Relaxed crystal structures

TaON (Pca21), relaxed in rev-vdW-DF2:
{"group": "Pca2_1", "cell": {"a": 5.132, "b": 4.884, "c": 5.007}, "sites": [["Ta", "4a", 0.0302, 0.2845, 0.25], ["O", "4a", 0.3717, 0.0684, 0.1355], ["N", "4a", 0.2348, 0.5433, 0.0049]]}

SrWON2 (Amm2), relaxed in rev-vdW-DF2:
{"group": "Amm2", "cell": {"a": 3.886, "b": 5.763, "c": 5.85}, "sites": [["Sr", "2a", 0, 0, 0], ["W", "2b", 0.5, 0, 0.5145], ["O", "2a", 0, 0, 0.4457], ["N", "4e", 0.5, 0.2542, 0.2124]]}

SrWON2 (Cc), relaxed in rev-vdW-DF2:
{"group": "Ia", "cell": {"a": 8.197, "b": 5.612, "c": 5.612, "beta": 89.53}, "sites": [["Sr", "4a", 0.25, 0.0026, 0.5], ["W", "4a", 0.0125, 0.9873, 0.0074], ["O", "4a", 0.9838, 0.2873, 0.1857], ["N", "4a", 0.991, 0.7751, 0.2564], ["N", "4a", 0.2362, 0.0039, 0.9822]]}

SrWON2 (P31), relaxed in rev-vdW-DF2:
{"group": "P3_1", "cell": {"a": 5.663, "c": 6.95}, "sites": [["Sr", "3a", 0.3254, 0.0028, 0.5], ["W", "3a", 0.347, -0.0099, 0.008], ["O", "3a", 0.144, 0.153, 0.1283], ["N", "3a", 0.6487, 0.1545, 0.1582], ["N", "3a", 0.1484, 0.6527, 0.1425]]}

CaWON2 (P32), relaxed in rev-vdW-DF2:
{"group": "P3_2", "cell": {"a": 5.552, "c": 13.64}, "sites": [["Ca", "3a", 0.3517, 0.0014, 0.258], ["Ca", "3a", 0.3184, -0.0057, 0.7576], ["W", "3a", 0.3551, 1.0082, 0.0046], ["W", "3a", 0.3372, 0.9767, 0.5044], ["O", "3a", 0.0798, 0.0946, 0.0624], ["O", "3a", 0.2183, 0.2302, 0.5614], ["N", "3a", 0.6552, 0.2242, 0.0793], ["N", "3a", 0.6431, 0.0882, 0.5805], ["N", "3a", 0.2134, 0.6604, 0.0715], ["N", "3a", 0.0831, 0.6472, 0.5713]]}

Sr3W2O3N4 (Fmm2), relaxed in rev-vdW-DF2:
{"group": "Fmm2", "cell": {"a": 20.196, "b": 5.731, "c": 5.78}, "sites": [["Sr", "4a", 0, 0, 0.5], ["Sr", "8d", 0.1832, 0, 0.4954], ["W", "8d", 0.0981, 0, 0.0124], ["O", "4a", 0, 0, 0.9502], ["O", "8d", 0.1947, 0, 0.9539], ["N", "16e", 0.0963, 0.2465, 0.2172]]}

Ca3W2O3N4 (Cmc21), relaxed in rev-vdW-DF2:
{"group": "Cmc2_1", "cell": {"a": 18.852, "b": 5.711, "c": 5.709}, "sites": [["Ca", "4a", 0, 0.2555, 0.465], ["Ca", "8b", 0.1851, 0.2279, 0.4727], ["W", "8b", 0.1021, 0.2512, -0.0281], ["O", "4a", 0, 0.3317, 0.9028], ["O", "8b", 0.2008, 0.1716, 0.8957], ["N", "8b", 0.1156, 0.4861, 0.1877], ["N", "8b", 0.0848, 0.9983, 0.1638]]}

SrLa2Ta2O3N4 (Cmc21), relaxed in rev-vdW-DF2:
{"group": "Cmc2_1", "cell": {"a": 20.21, "b": 5.835, "c": 5.785}, "sites": [["Sr", "4a", 0, 0.2446, 0.48], ["La", "8b", 0.1806, 0.2338, 0.4741], ["Ta", "8b", 0.0986, 0.2537, -0.0202], ["O", "4a", 0, 0.3063, 0.9592], ["O", "8b", 0.2025, 0.1917, 0.9609], ["N", "8b", 0.1147, 0.4995, 0.2155], ["N", "8b", 0.0942, 1.0002, 0.2134]]}

CaWON2 (Pna21), relaxed in rev-vdW-DF2:
{"group": "Pna2_1", "cell": {"a": 5.486, "b": 5.48, "c": 8.051}, "sites": [["Ca", "4a", 0.4811, 0.0003, 0.255], ["W", "4a", 0.0129, 0.9841, 0.0122], ["O", "4a", 0.1698, 0.3114, 0.0134], ["N", "4a", 0.2845, 0.7918, 0.9677], ["N", "4a", 0.0103, 0.9512, 0.2397]]}

SrWON2 (Pna21), relaxed in rev-vdW-DF2:
{"group": "Pna2_1", "cell": {"a": 5.582, "b": 5.611, "c": 8.292}, "sites": [["Sr", "4a", 0.5065, -0.0055, 0.25], ["W", "4a", 0.0119, 0.988, 0.0062], ["O", "4a", 0.2337, 0.26, 0.9517], ["N", "4a", 0.25, 0.7539, 0.9942], ["N", "4a", 0.0012, 0.0356, 0.2225]]}

CaWON2 (Pna21), relaxed in r2SCAN:
{"group": "Pna2_1", "cell": {"a": 5.497, "b": 5.468, "c": 8.101}, "sites": [["Ca", "4a", 0.5285, 0.9865, 0.25], ["W", "4a", 0.0198, 0.9939, 0.0093], ["O", "4a", 0.2169, 0.2791, 0.9321], ["N", "4a", 0.2771, 0.7763, 0.0158], ["N", "4a", 0.9921, 0.0741, 0.2239]]}

CaWON2 (P21), relaxed in r2SCAN:
{"group": "P2_1", "cell": {"a": 5.49, "b": 8.082, "c": 5.47, "beta": 89.99}, "sites": [["Ca", "2a", 0.0245, 0.25, 0.5017], ["Ca", "2a", 0.5264, 0.2504, 1.0112], ["W", "2a", 0.9943, 0.0124, 0.0145], ["W", "2a", 0.5166, 0.0071, 0.5238], ["O", "2a", 0.3116, 0.0033, 0.1829], ["O", "2a", 0.2129, 0.9423, 0.6926], ["N", "2a", 0.7946, 0.0155, 0.2842], ["N", "2a", 0.7229, 0.9602, 0.7801], ["N", "2a", 0.9997, 0.2318, 0.9454], ["N", "2a", 0.4817, 0.2284, 0.5587]]}

SrWON2 (Pca21), relaxed in r2SCAN+rVV10:
{"group": "Pca2_1", "cell": {"a": 5.55, "b": 5.572, "c": 8.3}, "sites": [["Sr", "4a", 0.7569, 0.7542, 0.25], ["W", "4a", 0.2636, 0.7387, 0.0117], ["O", "4a", 0.4545, 0.0351, 0.9777], ["N", "4a", 0.5117, 0.521, 0.9843], ["N", "4a", 0.2519, 0.7609, 0.2281]]}

LaTaON2 (Pna21), relaxed in rev-vdW-DF2:
{"group": "Pna2_1", "cell": {"a": 5.697, "b": 5.708, "c": 8.169}, "sites": [["La", "4a", 0.5265, 1.0004, 0.25], ["Ta", "4a", 0.0054, 0.986, 0.0053], ["O", "4a", 0.2027, 0.2911, 0.9557], ["N", "4a", 0.2877, 0.7879, 0.0263], ["N", "4a", 0.9882, 0.0675, 0.2425]]}
